Relaxed surfaces of CV4As3 (P63/mmc)

Miller indices refer to the conventional cell with roughly a = 3.2 Å, c = 24.3 Å. A slab's termination, or an adsorbate's site, needn't be the most stable one. Unless it was free, the lattice is the bulk crystal's, which may come from another functional.

A (10-17) slab (30 As, 10 C and 40 V atoms), relaxed in r2SCAN with the first 29 atoms held:
80
Lattice="3.1873 0 0 1.5936 30.9936 0 0 0 24.5611" pbc="T T F"
C 3.187 22.39 10.806
As 3.187 2.718 11.596
V 3.187 20.464 11.624
V 3.187 11.758 11.744
V 1.594 16.091 11.668
As 3.187 29.421 11.706
V 1.594 7.385 11.787
As 1.594 25.13 11.815
C 3.187 6.033 11.886
V 3.187 0.307 12.027
V 1.594 4.68 11.984
As 3.187 17.928 11.956
As 1.594 13.638 12.065
V 1.594 22.595 12.147
V 3.187 26.968 12.103
As 3.187 9.347 12.175
C 1.594 20.669 12.965
As 1.594 0.997 13.755
V 3.187 14.37 13.826
V 1.594 18.743 13.783
V 3.187 5.664 13.945
V 1.594 10.037 13.902
As 1.594 27.7 13.864
C 1.594 4.312 14.044
As 3.187 23.41 13.973
V 3.187 2.959 14.142
As 1.594 16.207 14.114
As 3.187 11.917 14.224
V 3.187 29.58 14.186
As 1.594 1.817 7.238
As 3.187 6.092 7.166
As 3.187 21.375 7.309
As 1.594 28.474 7.305
As 1.594 17.058 7.425
As 3.187 12.71 7.462
V 1.594 19.519 7.545
V 3.187 23.876 7.549
C 3.187 9.341 7.604
V 3.187 15.127 7.641
V 1.594 10.606 7.705
V 1.594 7.99 7.823
V 3.187 3.621 7.853
V 3.187 30.266 7.912
V 1.594 25.848 7.987
C 1.594 23.994 8.757
As 1.594 4.439 9.433
V 1.594 13.49 9.437
V 3.187 17.798 9.413
As 3.187 0.145 9.519
V 1.594 22.133 9.484
As 3.187 26.834 9.605
V 3.187 9.076 9.709
V 1.594 2.022 9.832
V 3.187 6.362 9.817
C 1.594 7.708 9.772
As 1.594 19.626 9.847
As 3.187 15.354 9.939
V 1.594 28.698 9.897
As 1.594 11.083 10.01
V 3.187 24.299 10.07
As 1.594 7.606 14.33
V 3.187 20.909 14.291
V 1.594 25.248 14.359
C 3.187 19.025 15.098
V 1.594 12.74 15.844
V 3.187 8.424 15.907
V 1.594 4.049 15.999
V 3.187 17.105 15.96
V 1.594 1.433 16.08
C 3.187 2.703 16.222
V 1.594 27.919 16.161
As 1.594 30.327 16.246
V 1.594 19.273 16.253
V 3.187 23.577 16.266
As 3.187 26.02 16.369
As 1.594 10.224 16.511
As 3.187 14.494 16.45
As 1.594 21.743 16.543
As 3.187 5.968 16.619
C 1.594 17.543 16.956

A (10-10) slab (24 As, 8 C and 32 V atoms), relaxed in r2SCAN with the first 32 atoms held:
64
Lattice="3.1873 0 0 0 24.2337 0 0 0 26.5211" pbc="T T F"
As 1.594 2.772 10.96
As 1.594 6.058 10.96
As 1.594 9.345 10.96
V 1.594 13.113 10.96
V 1.594 16.505 10.96
V 1.594 19.845 10.96
V 1.594 23.238 10.96
C 0 0 11.88
C 0 12.117 11.88
V 1.594 0.996 12.8
V 1.594 4.388 12.8
V 1.594 7.728 12.8
V 1.594 11.121 12.8
As 1.594 14.889 12.8
As 1.594 18.175 12.8
As 1.594 21.462 12.8
As 0 2.772 13.721
As 0 6.058 13.721
As 0 9.345 13.721
V 0 13.113 13.721
V 0 16.505 13.721
V 0 19.845 13.721
V 0 23.238 13.721
C 1.594 0 14.641
C 1.594 12.117 14.641
V 0 0.996 15.561
V 0 4.388 15.561
V 0 7.728 15.561
V 0 11.121 15.561
As 0 14.889 15.561
As 0 18.175 15.561
As 0 21.462 15.561
As 1.594 14.706 7.112
As 1.594 18.175 7.109
As 1.594 21.645 7.112
V 0 16.468 8.104
V 0 19.882 8.104
V 0 13.137 8.478
V 0 23.214 8.478
C 1.594 0.07 9.142
C 1.594 12.047 9.142
As 0 18.175 9.945
As 0 14.92 10.014
As 0 21.43 10.014
V 0 0.94 10.148
V 0 11.177 10.148
V 0 4.42 10.402
V 0 7.697 10.402
V 1.594 16.536 16.119
V 1.594 19.814 16.119
V 1.594 13.057 16.373
V 1.594 23.293 16.373
As 1.594 2.804 16.507
As 1.594 9.313 16.507
As 1.594 6.058 16.576
C 0 12.187 17.379
C 0 24.164 17.379
V 1.594 1.02 18.043
V 1.594 11.097 18.043
V 1.594 4.351 18.418
V 1.594 7.766 18.418
As 0 2.589 19.409
As 0 6.058 19.412
As 0 9.528 19.409

A (10-11) slab (24 As, 8 C and 32 V atoms), relaxed in r2SCAN with the first 28 atoms held:
64
Lattice="3.1873 0 0 1.5936 24.3904 0 0 0 26.7004" pbc="T T F"
C 3.187 23.453 11.049
As 3.187 8.452 11.193
As 1.594 17.33 11.278
V 3.187 12.196 11.619
As 1.594 20.595 11.65
V 3.187 15.566 12.003
V 1.594 24.339 12.076
C 1.594 11.102 12.421
V 3.187 18.885 12.381
V 3.187 3.319 12.46
V 3.187 6.638 12.838
V 3.187 22.255 12.765
As 1.594 1.608 13.191
V 3.187 10.008 13.222
As 1.594 4.874 13.563
As 3.187 13.752 13.648
C 1.594 23.141 13.792
As 1.594 8.14 13.935
As 3.187 17.017 14.02
V 1.594 11.883 14.362
As 3.187 20.283 14.392
V 1.594 15.254 14.746
V 3.187 24.026 14.819
V 1.594 18.572 15.124
V 1.594 3.007 15.203
C 3.187 10.79 15.163
V 1.594 21.943 15.508
V 1.594 6.325 15.581
V 3.187 22.92 7.709
As 3.187 14.231 7.997
C 1.594 23.823 8.32
As 3.187 17.612 8.408
As 3.187 20.8 8.681
V 1.594 12.501 9.158
V 1.594 15.835 9.219
V 1.594 0.135 9.447
V 1.594 19.124 9.629
C 3.187 11.344 9.692
V 1.594 22.498 10.057
V 1.594 3.571 10.169
As 3.187 1.838 10.329
V 1.594 6.882 10.449
V 1.594 10.361 10.592
As 3.187 5.204 10.654
As 1.594 14.079 10.904
V 1.594 9.634 15.902
As 3.187 1.335 15.957
As 3.187 4.546 16.399
As 1.594 13.305 16.506
C 3.187 22.842 16.499
As 3.187 7.766 16.69
V 3.187 15.025 16.921
V 3.187 11.449 17.002
As 1.594 16.741 17.023
V 3.187 18.433 17.31
As 1.594 20.215 17.285
V 1.594 23.817 17.325
C 1.594 10.455 17.884
V 3.187 2.641 18.037
V 3.187 6.011 18.423
V 3.187 9.326 18.434
As 1.594 0.802 18.844
As 1.594 4.219 19.222
As 1.594 7.635 19.628

A (20-27) slab (54 As, 18 C and 72 V atoms), relaxed in r2SCAN with the first 51 atoms held:
144
Lattice="3.1873 0 0 1.5936 52.1768 0 0 0 27.4509" pbc="T T F"
C 3.187 7.167 11.708
V 1.594 5.901 12.194
As 3.187 13.476 12.243
V 3.187 28.327 12.22
As 3.187 43.129 12.178
V 1.594 21.051 12.291
As 1.594 36 12.308
C 1.594 46.044 12.349
V 1.594 50.802 12.265
As 3.187 3.911 12.391
V 3.187 18.86 12.408
V 1.594 41.286 12.434
V 1.594 11.584 12.479
As 1.594 26.435 12.456
V 3.187 34.01 12.505
As 3.187 48.959 12.521
C 1.594 32.744 12.99
V 3.187 1.728 13.502
As 3.187 16.529 13.46
V 1.594 24.202 13.547
V 3.187 31.478 13.476
As 1.594 39.053 13.525
As 1.594 9.401 13.59
C 1.594 19.444 13.632
V 3.187 46.628 13.573
V 1.594 14.687 13.716
As 1.594 29.488 13.673
V 1.594 44.437 13.69
As 3.187 52.012 13.738
V 3.187 7.41 13.787
As 3.187 22.36 13.803
V 3.187 37.161 13.761
C 1.594 6.145 14.273
As 1.594 42.106 14.742
V 3.187 4.879 14.758
As 1.594 12.454 14.807
V 1.594 27.305 14.784
V 3.187 49.78 14.829
V 3.187 20.029 14.855
As 3.187 34.978 14.872
C 3.187 45.022 14.914
As 1.594 2.889 14.955
V 3.187 10.562 15.043
V 1.594 17.838 14.972
As 3.187 25.413 15.02
V 3.187 40.264 14.998
V 1.594 32.988 15.069
As 1.594 47.937 15.085
C 3.187 31.722 15.555
As 1.594 15.507 16.024
V 1.594 30.456 16.04
As 3.187 23.409 7.555
V 3.187 20.873 7.695
As 3.187 18.445 7.967
As 1.594 11.361 8.262
As 1.594 1.562 8.393
C 1.594 21.322 8.671
As 3.187 26.766 8.654
V 3.187 3.371 8.838
V 1.594 16.783 8.759
V 3.187 9.404 8.947
V 1.594 24.843 8.923
V 1.594 46.408 8.985
C 1.594 8.175 9.17
As 1.594 44.03 9.284
As 1.594 14.497 9.443
As 3.187 36.87 9.543
As 1.594 5.027 9.597
V 3.187 6.986 9.755
V 3.187 12.567 9.837
V 3.187 22.06 9.773
As 1.594 49.911 9.789
V 1.594 19.789 9.949
C 3.187 47.047 9.887
V 3.187 51.725 9.891
V 3.187 42.333 10.01
V 1.594 34.918 10.217
V 1.594 27.75 10.292
C 3.187 33.647 10.448
As 3.187 40.061 10.742
V 1.594 2.739 10.797
V 3.187 25.418 10.886
As 3.187 30.392 10.868
As 3.187 10.457 11.04
As 1.594 17.538 10.956
V 1.594 32.424 11.026
V 3.187 15.672 11.111
C 3.187 20.447 11.09
As 1.594 23.514 11.146
V 1.594 38.129 11.131
V 1.594 47.623 11.093
As 3.187 0.837 11.18
V 3.187 45.411 11.174
V 1.594 8.46 11.291
V 1.594 0.671 16.036
As 3.187 38.051 16.08
V 3.187 43.434 16.146
V 1.594 45.658 16.092
As 3.187 8.387 16.217
C 3.187 18.474 16.164
V 3.187 23.206 16.151
As 3.187 28.428 16.237
V 1.594 6.421 16.319
V 3.187 13.678 16.328
As 1.594 21.34 16.323
As 1.594 50.976 16.357
V 1.594 36.152 16.458
C 3.187 5.14 16.779
V 1.594 3.84 17.222
As 3.187 11.464 17.381
V 3.187 16.866 17.413
V 1.594 19.075 17.356
V 3.187 26.314 17.434
V 1.594 39.344 17.362
C 1.594 43.98 17.354
V 1.594 48.777 17.442
As 3.187 1.821 17.473
V 3.187 31.907 17.532
As 3.187 41.154 17.475
As 1.594 33.872 17.666
V 1.594 9.567 17.785
As 1.594 24.374 17.823
As 3.187 46.887 17.891
C 1.594 30.724 18.14
V 3.187 29.491 18.337
V 3.187 44.569 18.283
V 3.187 35.526 18.424
V 1.594 22.091 18.519
C 1.594 17.43 18.62
V 3.187 5.309 18.747
V 1.594 12.758 18.674
V 1.594 51.873 18.692
As 3.187 14.584 18.78
As 1.594 37.336 18.866
As 1.594 7.26 18.963
As 1.594 27.517 19.007
As 3.187 49.931 19.013
C 1.594 4.113 19.332
As 3.187 20.401 19.258
V 3.187 18.02 19.549
V 3.187 2.876 19.565
V 3.187 8.915 19.735
As 1.594 10.731 20.171
As 1.594 0.934 20.27

A (10-13) slab (24 As, 8 C and 32 V atoms), relaxed in r2SCAN with the first 26 atoms held:
64
Lattice="3.1873 0 0 1.5936 25.6094 0 0 0 25.7397" pbc="T T F"
V 1.594 0.285 10.762
As 1.594 18.227 11.059
C 3.187 21.147 11.085
As 1.594 24.067 11.11
V 3.187 16.399 11.407
As 3.187 11.114 11.546
V 1.594 3.446 11.842
V 1.594 9.136 11.842
As 3.187 1.568 12.173
V 1.594 21.792 12.277
C 3.187 7.896 12.391
V 3.187 19.609 12.504
As 3.187 14.224 12.608
V 1.594 6.656 12.939
V 1.594 12.346 12.939
As 3.187 4.678 13.236
V 1.594 25.002 13.374
As 3.187 17.334 13.671
C 1.594 20.254 13.697
As 3.187 23.175 13.722
V 1.594 15.507 14.019
As 1.594 10.221 14.158
V 3.187 2.553 14.454
V 3.187 8.243 14.454
As 1.594 0.675 14.785
V 3.187 20.899 14.889
As 3.187 23.874 7.414
V 3.187 21.35 7.684
As 3.187 18.937 8.055
As 1.594 1.577 8.462
C 1.594 21.878 8.62
As 1.594 11.842 8.739
V 1.594 25.288 8.811
V 1.594 17.318 8.932
V 3.187 9.928 9.511
V 3.187 22.678 9.698
C 1.594 8.67 9.806
As 1.594 15.087 9.782
V 3.187 2.708 9.972
V 1.594 20.427 9.984
V 3.187 13.179 10.263
As 1.594 5.442 10.381
V 3.187 7.478 10.442
C 1.594 6.994 14.944
V 1.594 18.713 15.015
As 1.594 13.347 15.21
V 3.187 5.731 15.458
V 3.187 11.466 15.684
As 1.594 3.742 15.826
V 3.187 24.134 16.015
C 3.187 19.299 16.21
V 3.187 14.69 16.433
As 1.594 16.503 16.451
As 1.594 22.249 16.587
V 1.594 7.271 16.905
As 3.187 9.232 16.982
V 1.594 1.669 17.108
V 1.594 19.947 17.102
As 1.594 25.361 17.511
C 3.187 6.113 17.561
V 1.594 10.921 17.671
V 1.594 4.893 17.863
As 3.187 12.751 18.029
As 3.187 2.973 18.64

A (10-12) slab (24 As, 8 C and 32 V atoms), relaxed in r2SCAN with the first 26 atoms held:
64
Lattice="3.1873 0 0 0 24.8545 0 0 0 24.9911" pbc="T T F"
V 1.594 11.763 10.474
As 0 16.904 10.701
As 0 1.068 10.868
V 1.594 6.105 11.072
C 0 10.588 11.15
C 1.594 23.015 11.15
V 1.594 15.071 11.228
As 0 20.108 11.431
As 0 4.272 11.598
V 1.594 9.413 11.826
V 1.594 18.328 11.969
As 0 7.477 12.328
V 0 23.782 12.268
As 1.594 13.086 12.663
V 1.594 21.636 12.723
V 0 2.235 13.022
V 0 11.15 13.165
As 1.594 16.291 13.393
As 1.594 0.454 13.56
V 0 5.492 13.764
C 1.594 9.975 13.841
C 0 22.402 13.841
V 0 14.458 13.919
As 1.594 19.495 14.123
As 1.594 3.659 14.29
V 0 8.8 14.517
As 1.594 14.134 7.114
As 1.594 0.537 7.237
V 1.594 22.918 7.73
As 1.594 3.959 7.852
As 1.594 17.495 7.891
V 0 12.317 8.077
V 0 2.109 8.437
C 1.594 11.09 8.502
V 0 15.638 8.496
As 1.594 20.662 8.496
C 0 23.532 8.626
V 0 5.21 9.275
V 0 9.967 9.253
V 0 18.876 9.254
As 1.594 7.937 9.411
V 1.594 24.406 9.635
As 0 13.71 9.978
V 0 22.172 10.105
V 1.594 2.94 10.27
V 0 17.623 14.721
V 1.594 23.245 14.886
As 1.594 6.853 15.013
V 0 21.011 15.356
As 0 12.625 15.58
V 1.594 1.686 15.737
V 1.594 10.596 15.738
V 1.594 15.353 15.716
C 1.594 21.886 16.365
V 1.594 4.925 16.495
C 0 9.473 16.49
As 0 24.755 16.495
V 1.594 18.454 16.554
V 1.594 8.246 16.914
As 0 3.068 17.1
As 0 16.604 17.139
V 0 22.499 17.261
As 0 20.025 17.754
As 0 6.429 17.877

A (20-21) slab (48 As, 16 C and 64 V atoms), relaxed in r2SCAN with the first 53 atoms held:
128
Lattice="3.1873 0 0 1.5936 48.5459 0 0 0 27.5644" pbc="T T F"
As 1.594 26.7 11.643
As 3.187 42.131 11.601
C 3.187 11.783 11.715
As 1.594 29.982 11.83
As 3.187 45.413 11.787
V 1.594 0.628 12.002
As 1.594 33.263 12.017
V 1.594 4.015 12.195
V 1.594 37.024 12.231
V 1.594 7.35 12.384
C 3.187 23.881 12.404
V 1.594 40.411 12.424
V 1.594 10.737 12.577
V 1.594 43.746 12.614
As 1.594 14.498 12.792
V 1.594 47.133 12.807
As 3.187 2.349 13.021
As 1.594 17.78 12.978
C 3.187 35.978 13.093
As 3.187 5.63 13.208
As 1.594 21.061 13.165
As 3.187 8.912 13.395
V 1.594 24.823 13.38
V 3.187 12.673 13.609
V 1.594 28.21 13.572
V 3.187 16.06 13.802
V 1.594 31.544 13.762
C 3.187 48.075 13.782
V 3.187 19.395 13.992
V 1.594 34.931 13.955
V 3.187 22.782 14.185
As 1.594 38.693 14.169
As 3.187 26.543 14.399
As 1.594 41.974 14.356
C 1.594 11.626 14.471
As 1.594 45.256 14.543
As 3.187 29.825 14.586
V 3.187 0.471 14.757
As 3.187 33.106 14.773
V 3.187 3.858 14.95
V 3.187 36.868 14.987
V 3.187 7.193 15.14
C 1.594 23.724 15.16
V 3.187 40.255 15.18
V 3.187 10.58 15.333
V 3.187 43.589 15.37
As 3.187 14.341 15.547
V 3.187 46.976 15.563
As 3.187 17.623 15.734
As 1.594 2.192 15.777
C 1.594 35.821 15.849
As 3.187 20.904 15.921
As 1.594 5.473 15.964
As 1.594 14.692 7.088
As 1.594 18.128 7.282
As 1.594 21.576 7.507
V 1.594 47.523 7.749
V 3.187 16.374 8.183
C 3.187 48.456 8.31
V 3.187 13.08 8.382
V 3.187 19.765 8.382
As 1.594 38.853 8.502
As 1.594 42.249 8.72
As 1.594 45.447 8.809
C 1.594 11.978 8.987
V 3.187 23.031 8.977
V 3.187 0.643 9.419
V 3.187 40.522 9.63
C 1.594 24.069 9.716
V 3.187 37.19 9.756
V 3.187 4.143 9.863
V 3.187 11.029 9.918
V 3.187 43.828 9.852
As 3.187 14.741 10.037
V 3.187 7.493 10.083
As 3.187 17.956 10.112
V 3.187 47.212 10.107
As 1.594 2.417 10.165
As 1.594 5.796 10.271
As 3.187 21.164 10.405
C 1.594 36.066 10.356
As 1.594 9.195 10.524
V 3.187 24.902 10.747
V 1.594 12.905 10.916
V 1.594 16.272 11.053
C 1.594 48.18 11.093
V 1.594 19.516 11.238
V 3.187 28.377 11.176
V 3.187 35.135 11.31
V 3.187 31.65 11.365
As 3.187 38.864 11.411
V 1.594 22.881 11.488
V 3.187 24.723 16.076
As 1.594 8.73 16.167
V 1.594 15.955 16.199
V 1.594 12.467 16.256
V 3.187 28.087 16.326
V 1.594 19.227 16.389
V 3.187 31.332 16.51
C 1.594 47.925 16.503
V 3.187 34.698 16.649
V 1.594 22.702 16.818
As 3.187 38.4 17.051
C 3.187 11.538 17.21
As 1.594 26.439 17.159
V 1.594 0.398 17.279
V 1.594 40.15 17.338
As 3.187 41.872 17.38
As 3.187 45.352 17.433
As 1.594 29.647 17.452
As 1.594 32.862 17.527
V 1.594 36.571 17.649
V 1.594 43.576 17.575
V 1.594 3.669 17.747
V 1.594 10.411 17.81
C 3.187 23.535 17.848
V 1.594 7.051 17.95
V 1.594 24.573 18.588
C 3.187 35.622 18.58
As 3.187 1.884 18.684
As 3.187 5.305 18.823
As 3.187 8.751 19.069
V 1.594 27.838 19.182
V 1.594 34.52 19.185
V 1.594 31.227 19.381
As 3.187 26.027 20.057
As 3.187 29.475 20.282
As 3.187 32.911 20.479

A (20-23) slab (48 As, 16 C and 64 V atoms), relaxed in r2SCAN with the first 55 atoms held:
128
Lattice="3.1873 0 0 1.5936 49.1697 0 0 0 27.1849" pbc="T T F"
V 3.187 2.776 11.361
V 3.187 46.484 11.361
As 1.594 20.071 11.516
V 3.187 15.03 11.588
As 1.594 32.324 11.742
C 1.594 10.549 11.756
As 3.187 37.944 11.769
V 3.187 6.069 11.924
As 1.594 1.028 11.996
V 3.187 18.322 12.15
V 1.594 23.785 12.15
As 3.187 41.183 12.323
V 1.594 36.038 12.377
C 1.594 47.31 12.436
As 1.594 4.267 12.549
V 3.187 9.413 12.495
V 3.187 21.666 12.722
V 1.594 27.129 12.721
V 1.594 39.382 12.948
As 3.187 44.423 12.876
As 1.594 7.507 13.103
As 3.187 13.126 13.129
C 3.187 34.902 13.116
V 1.594 30.421 13.284
As 3.187 25.38 13.356
V 1.594 42.675 13.511
V 3.187 48.137 13.511
V 1.594 11.221 13.737
As 3.187 16.366 13.683
C 1.594 22.493 13.796
As 3.187 28.62 13.91
V 1.594 33.765 13.855
V 1.594 2.311 14.082
V 1.594 46.019 14.082
As 3.187 19.606 14.236
V 1.594 14.565 14.309
C 3.187 10.084 14.477
As 3.187 31.86 14.463
As 1.594 37.479 14.49
V 1.594 5.604 14.644
As 3.187 0.563 14.717
V 1.594 17.857 14.871
V 3.187 23.32 14.871
As 1.594 40.719 15.043
V 3.187 35.573 15.098
V 1.594 8.948 15.216
C 3.187 46.845 15.157
As 3.187 3.803 15.27
V 1.594 21.201 15.442
V 3.187 26.664 15.442
As 1.594 43.958 15.597
V 3.187 38.917 15.669
As 3.187 7.042 15.824
C 1.594 34.437 15.837
As 1.594 12.661 15.85
As 3.187 13.844 7.518
V 3.187 22.612 7.737
As 3.187 17.249 8.095
As 3.187 0.318 8.358
C 1.594 23.476 8.398
V 1.594 12.118 8.61
As 3.187 20.428 8.559
V 1.594 15.431 8.81
As 3.187 3.708 8.876
As 1.594 38.273 8.882
V 1.594 47.056 8.987
C 3.187 10.934 9.133
V 1.594 18.708 9.41
V 1.594 1.901 9.534
As 1.594 41.638 9.493
V 3.187 24.081 9.582
C 3.187 47.739 9.832
V 1.594 9.834 9.925
V 3.187 36.469 9.936
As 1.594 44.849 9.896
V 1.594 22.043 10.047
V 1.594 5.021 10.203
As 3.187 7.85 10.196
V 3.187 39.801 10.188
As 1.594 13.598 10.426
V 3.187 27.5 10.449
C 1.594 35.288 10.399
As 1.594 25.756 10.519
V 3.187 43.09 10.769
V 1.594 48.647 10.816
As 1.594 16.796 10.914
V 3.187 30.797 10.913
As 1.594 29.107 11.016
V 3.187 11.715 11.097
C 3.187 22.895 11.136
V 3.187 34.263 11.248
V 3.187 29.905 15.989
As 1.594 24.955 16.105
V 1.594 47.745 16.151
V 3.187 10.723 16.345
V 3.187 42.124 16.297
C 3.187 22.045 16.483
V 3.187 33.257 16.492
V 3.187 14.223 16.631
As 1.594 15.924 16.632
As 1.594 28.126 16.729
V 3.187 45.542 16.747
V 3.187 1.914 16.822
V 3.187 17.604 17.019
As 1.594 19.38 17.127
C 1.594 9.699 17.194
As 1.594 31.346 17.159
V 3.187 5.188 17.405
V 1.594 22.97 17.361
As 3.187 37.125 17.391
V 1.594 39.961 17.408
As 1.594 0.173 17.677
V 3.187 8.518 17.657
V 1.594 35.138 17.669
C 1.594 46.473 17.705
As 1.594 3.357 18.11
V 1.594 43.069 18.081
V 1.594 26.14 18.257
C 3.187 34.032 18.455
V 3.187 47.135 18.565
As 1.594 6.717 18.711
V 1.594 29.506 18.806
As 3.187 41.255 18.772
As 3.187 24.266 18.956
V 1.594 32.84 18.967
As 3.187 44.696 19.196
As 3.187 27.682 19.519
As 3.187 31.126 20.076
